Relaxed structures from a DFT study of the gas-phase oxidative addition Pt(CH3)2(cod) + H2 → PtH2(CH3)2(cod); cod: 1,5-cyclooctadiene

They can include metastable forms and fragments. Learned potentials proposed many of the starting structures.

A free molecule (10 C, 20 H and 1 Pt atoms, singlet), relaxed in ωB97X-D3(BJ):
31
pbc="F F F"
Pt -0.854 -0.515 -0.069
C -1.409 -2.508 -0.162
H -0.578 -3.141 0.191
H -1.662 -2.802 -1.19
H -2.279 -2.702 0.481
C -2.875 -0.073 -0.181
H -3.007 0.981 -0.475
H -3.369 -0.23 0.788
H -3.372 -0.7 -0.933
C 1.259 -0.911 0.684
H 1.174 -1.857 1.223
C 1.266 -0.969 -0.703
H 1.205 -1.958 -1.166
C 1.744 0.144 -1.616
H 2.849 0.137 -1.651
H 1.395 -0.095 -2.631
C 1.24 1.55 -1.235
H 1.215 2.171 -2.143
H 1.953 2.044 -0.557
C -0.142 1.583 -0.595
H -0.951 1.991 -1.206
C -0.352 1.52 0.775
H -1.305 1.896 1.157
C 0.74 1.353 1.814
H 0.251 1.089 2.762
H 1.239 2.327 1.976
C 1.79 0.276 1.478
H 2.217 -0.102 2.419
H 2.633 0.718 0.926
H -0.936 -0.513 -1.695
H -1.08 -0.702 1.533
